Crystal record: Cs2CdZrO4 (I-4)

Cs2CdZrO4 was built from K2CdTiO4 (I-4; itself a constructed crystal) by replacing Ti by Zr, then replacing K by Cs.

Method
r2SCAN: meta-GGA DFT (our DFT code), gave the structure
HSE06: hybrid DFT (our DFT code), relaxed for itself
PBEsol: plane-wave DFT (our DFT code), relaxed for itself

Computing times, on virtual CPUs of a shared AMD EPYC server
Method | k-points | One run
r2SCAN (our DFT code) | 6×6×6 | 51 s on 1 CPU
r2SCAN (VASP) | 6×6×6 | not given
PBEsol (our DFT code) | 6×6×6 | 32 s on 1 CPU
LAK (VASP) | 6×6×6 | not given
HSE06 (our DFT code) | 6×6×6 | 65 s on 4 CPUs
DD-r2SCANH (VASP) | 3×3×3 | not given
One run is the wall time to compute the 8-atom cell from scratch, at fixed geometry with those k-points, plus any analysis of its bands, orbitals and charges, which differs between methods. One run of DD-r2SCANH (VASP) leaves out the run for its permittivity.

Structure
The crystal is tetragonal (I-4). Its primitive cell in POSCAR format:
Cs2CdZrO4
1.0
-3.1773 3.1773 4.3235
3.1773 -3.1773 4.3235
3.1773 3.1773 -4.3235
O Cs Zr Cd
4 2 1 1
Direct
0.5021 0.8968 0.1488
0.1032 0.2521 0.6053
0.7479 0.3533 0.8512
0.6467 0.4979 0.3947
0 0 0
0.25 0.75 0.5
0.75 0.25 0.5
0.5 0.5 0

Stability
At 0 K, r2SCAN finds no imaginary vibration at the zone centre, though the machine-learned potential MACE-MPA-0 finds it unstable, with imaginary vibration in a supercell of 64 atoms (down to 27i cm⁻¹).

Properties
Property | r2SCAN | HSE06 | PBEsol
Band gap (eV) | 3.53 | 4.44 | 2.96
Formation energy (eV/atom) | −2.251 | −2.095 | −2.085
Volume per atom (Å³) | 21.82 | 22.12 | 21.26
Mean static permittivity | n/a | n/a | 12.7
Bulk modulus (GPa) | n/a | n/a | 41
Harmonic-mean electron mass (m_e) | 0.500 | n/a | 0.480

In r2SCAN the gap is indirect; the valence edge is mainly O p. AK13 in the program VASP disagrees on the harmonic-mean electron mass, giving 1.115 m_e. The hybrid DD-r2SCANH in the program VASP disagrees on the band gap, giving 5.94 eV.